Relaxed surfaces of PbS2 (P-3m1)

Miller indices refer to the conventional cell with roughly a = 3.8 Å, c = 5.9 Å. A slab's termination, or an adsorbate's site, needn't be the most stable one. Unless it was free, the lattice is the bulk crystal's, which may come from another functional.

A (10-10) slab (10 Pb and 20 S atoms), relaxed in r2SCAN+rVV10 with the first 12 atoms held:
30
Lattice="3.8232 0 0 0 11.5093 0 0 0 30.9751" pbc="T T F"
Pb 0 0 12.728
Pb 0 5.755 12.728
S 1.912 1.529 13.832
S 1.912 7.283 13.832
S 0 4.226 14.936
S 0 9.98 14.936
Pb 1.912 0 16.039
Pb 1.912 5.755 16.039
S 0 1.529 17.143
S 0 7.283 17.143
S 1.912 4.226 18.247
S 1.912 9.98 18.247
S 1.912 2.246 6.542
S 0 1.295 6.597
S 0 4.699 7.974
Pb 1.912 11.31 9.379
Pb 1.912 5.569 9.461
S 0 1.36 10.411
S 0 7.247 10.454
S 1.912 4.169 11.643
S 1.912 9.945 11.704
Pb 0 5.734 19.341
Pb 0 0.003 19.357
S 1.912 1.534 20.443
S 1.912 7.351 20.381
S 0 4.317 21.644
S 0 10.071 21.621
Pb 1.912 6.029 22.605
Pb 1.912 0.072 22.699
S 0 6.924 24.069

A (0001) slab (3 Pb and 6 S atoms), relaxed in r2SCAN+rVV10:
9
Lattice="3.8232 0 0 -1.9116 3.311 0 0 0 28.9869" pbc="T T F"
S 1.912 1.104 7.224
Pb 0 0 8.748
S 0 2.207 10.277
S 1.912 1.104 12.965
Pb 0 0 14.493
S 0 2.207 16.022
S 1.912 1.104 18.709
Pb 0 0 20.239
S 0 2.207 21.763

A (10-10) slab (5 Pb and 10 S atoms), relaxed in r2SCAN+rVV10:
15
Lattice="3.8232 0 0 0 5.7546 0 0 0 29.8715" pbc="T T F"
S 0 4.564 6.929
Pb 1.912 5.486 8.359
S 0 1.431 9.358
S 1.912 4.138 10.581
Pb 0 0.001 11.618
S 1.912 1.519 12.724
S 0 4.227 13.832
Pb 1.912 0 14.936
S 0 1.528 16.039
S 1.912 4.235 17.148
Pb 0 5.753 18.254
S 1.912 1.617 19.291
S 0 4.324 20.513
Pb 1.912 0.269 21.512
S 0 1.191 22.942

A (01-11) slab (12 Pb and 24 S atoms), relaxed in r2SCAN+rVV10 with the first 18 atoms held:
36
Lattice="3.8232 0 0 0 13.2784 0 0 0 31.6394" pbc="T T F"
S 1.912 1.427 12.95
S 0 8.066 12.95
Pb 0 3.302 13.144
Pb 1.912 9.942 13.144
S 1.912 5.178 13.338
S 0 11.817 13.338
S 0 3.078 15.82
S 1.912 9.717 15.82
Pb 1.912 4.954 16.014
Pb 0 11.593 16.014
S 1.912 0.19 16.208
S 0 6.829 16.208
S 1.912 4.729 18.69
S 0 11.369 18.69
Pb 0 6.605 18.884
Pb 1.912 13.244 18.884
S 0 1.841 19.078
S 1.912 8.48 19.078
S 0 4.871 6.822
Pb 0 13.009 7.497
S 1.912 1.601 7.599
Pb 1.912 6.384 7.598
S 0 8.368 7.6
S 1.912 6.352 10.187
S 0 13.007 10.173
Pb 1.912 1.603 10.269
Pb 0 8.278 10.267
S 0 3.479 10.443
S 1.912 10.135 10.415
S 0 6.442 21.554
S 1.912 13.004 21.563
Pb 0 1.695 21.669
Pb 1.912 8.303 21.762
S 1.912 3.194 22.466
S 0 10.861 23.783
S 1.912 10.946 24.729

A (11-21) slab (20 Pb and 40 S atoms), relaxed in r2SCAN+rVV10 with the first 28 atoms held:
60
Lattice="6.9089 0 0 0.5618 11.6241 0 0 0 32.5615" pbc="T T F"
S 0.346 2.704 12.652
S 4.082 8.516 12.652
Pb 2.678 1.462 13.134
Pb 6.413 7.274 13.134
S 5.009 0.22 13.616
S 1.835 6.032 13.616
S 5.139 5.321 14.467
S 1.966 11.133 14.467
Pb 0.562 4.079 14.949
Pb 4.297 9.891 14.949
S 2.893 2.837 15.43
S 6.628 8.649 15.43
S 6.197 2.126 16.281
S 3.024 7.939 16.281
Pb 1.62 0.884 16.763
Pb 5.355 6.696 16.763
S 0.777 5.454 17.245
S 4.513 11.266 17.245
S 4.082 4.744 18.095
S 0.908 10.556 18.095
Pb 6.413 3.502 18.577
Pb 3.239 9.314 18.577
S 1.835 2.26 19.059
S 5.571 8.072 19.059
S 5.139 1.549 19.909
S 1.966 7.361 19.909
Pb 0.562 0.307 20.391
Pb 4.297 6.119 20.391
S 4.135 1.255 7.048
Pb 2.007 4.921 7.356
S 1.629 10.378 7.415
Pb 6.422 11.345 7.956
S 4.446 4.586 8.416
S 1.185 3.081 9.012
S 5.246 9.234 8.96
Pb 0.907 8.301 9.338
S 3.363 6.027 9.405
Pb 3.607 2.048 9.49
S 5.98 0.939 10.217
S 2.424 0.072 10.802
S 6.405 6.001 10.766
Pb 1.571 4.616 11.321
Pb 5.33 10.468 11.351
S 3.893 3.431 11.798
S 0.753 9.34 11.855
S 6.559 4.839 20.944
S 3.41 10.669 20.868
S 2.899 4.183 21.614
S 6.71 9.912 21.68
Pb 5.179 2.944 22.297
Pb 2.125 8.649 22.268
S 4.574 7.517 22.657
S 0.578 1.61 22.869
S 3.731 1.071 23.483
Pb 6.405 11.429 23.748
Pb 3.23 5.597 23.769
S 1.075 6.755 23.913
S 2.577 10.164 24.451
S 5.061 4.271 24.678
S 0.866 10.028 25.428
